Monoclinic SrZrBiSbO8 from first principles

SrZrBiSbO8 was derived from SrZrAs2O8 (C2/m; itself a constructed crystal) by replacing 50% of the As by Sb in an ordered pattern, then replacing As by Bi.

HSE06: hybrid DFT (our DFT code), gave the structure
r2SCAN: meta-GGA DFT (our DFT code), relaxed for itself
SevenNet-0: machine-learned potential, relaxed for itself

Computing times, on virtual CPUs of a shared AMD EPYC server
Method | k-points | One run
HSE06 (our DFT code) | 5×5×4 | 2.2 min on 2 CPUs
HSE06 (VASP) | 3×3×3 | not given
r2SCAN (our DFT code) | 5×5×4 | 85 s on 1 CPU
MS2 (GPAW) | 5×5×4 | not given
DD-RSH-CAM (our DFT code) | 3×3×2 | 66 s on 1 CPU
SevenNet-0 | n/a | under 1 s on 1 CPU
One run is the wall time to compute the 12-atom cell from scratch, at fixed geometry with those k-points, plus any analysis of its bands, orbitals and charges, which differs between methods. One run of DD-RSH-CAM (our DFT code) leaves out the run for its permittivity. Semilocal runs correct the energies, forces and stresses of HSE06 (VASP) for a coarse k-mesh, and a single run's time leaves them out.

An atom moved by 1.0 Å as the cell relaxed, so its bonds may not be those that it was built with. The cell's proportions changed by 40% as it relaxed. To within 0.02 Å, the relaxed crystal has the higher symmetry Cmm2. In a test of crystals so near a higher symmetry, about one in twenty had stopped over 1 meV per atom short of its minimum. Spin-orbit coupling is left out of the properties listed below, though the crystal holds Bi and Sb.

Band gap (eV): HSE06 gives 2.04, r2SCAN gives 0.84
Formation energy (eV/atom): HSE06 gives −1.951, r2SCAN gives −2.125, SevenNet-0 gives −1.966
Volume per atom (Å³): HSE06 gives 13.73, r2SCAN gives 13.89, SevenNet-0 gives 14.51
Bulk modulus (GPa): SevenNet-0 gives 121

In HSE06 the gap is direct; the valence edge is mainly O p; the conduction edge is mainly O p and Bi s. The hybrid DD-RSH-CAM in our DFT code disagrees on the band gap, giving 3.25 eV. Local-orbital WC in the program SIESTA disagrees on the band gap, giving 0.30 eV.

At 0 K, SevenNet-0 finds no imaginary vibration in a supercell of 48 atoms.

The crystal is monoclinic, Cm (No. 8), with a = 7.249 Å, b = 6.863 Å, c = 6.625 Å, β = 90.0°. Its sites are O 2a (0.308, 0, 0.488), 2a (0.692, 0, 0.488), 2a (0.329, 0, 0.014), 2a (0.671, 0, 0.014), 4b (0.000, 0.207, 0.717), 4b (0, 0.217, 0.283); Sb 2a (1/2, 0, 0.256); Bi 2a (0.500, 0, 0.749); Sr 2a (0, 0, 0.001); Zr 2a (0.000, 0, 0.491).